Relaxed crystal structures

Ra3Nb4O13 (C2/c), relaxed in r2SCAN:
{"group": "C2/c", "cell": {"a": 16.614, "b": 9.451, "c": 10.853, "beta": 108.63}, "sites": [["Ra", "4e", 0, 0.0815, 0.25], ["Ra", "8f", 0.1992, 0.1857, 0.6851], ["Nb", "8f", 0.0849, 0.2004, -0.0034], ["Nb", "8f", 0.1085, 0.4617, 0.3626], ["O", "4e", 0, 0.3931, 0.25], ["O", "8f", 0.0261, 0.1536, 0.5351], ["O", "8f", 0.0959, 0.4044, -0.0148], ["O", "8f", 0.1224, 0.1125, 0.8748], ["O", "8f", 0.1425, 0.1428, 0.1613], ["O", "8f", 0.1668, 0.31, 0.4393], ["O", "8f", 0.1693, 0.4626, 0.77]]}

Ra3V4O13 (C2/c), relaxed in r2SCAN:
{"group": "C2/c", "cell": {"a": 16.37, "b": 9.052, "c": 10.395, "beta": 112.99}, "sites": [["Ra", "4e", 0, 0.1086, 0.25], ["Ra", "8f", 0.2036, 0.168, 0.6921], ["V", "8f", 0.0927, 0.1905, -0.0012], ["V", "8f", 0.1111, 0.4846, 0.3649], ["O", "4e", 0, 0.4384, 0.25], ["O", "8f", 0.0162, 0.1594, 0.5496], ["O", "8f", 0.1163, 0.3862, -0.0056], ["O", "8f", 0.1315, 0.0898, 0.8988], ["O", "8f", 0.1442, 0.1386, 0.1672], ["O", "8f", 0.1591, 0.3267, 0.4346], ["O", "8f", 0.165, 0.4487, 0.7734]]}
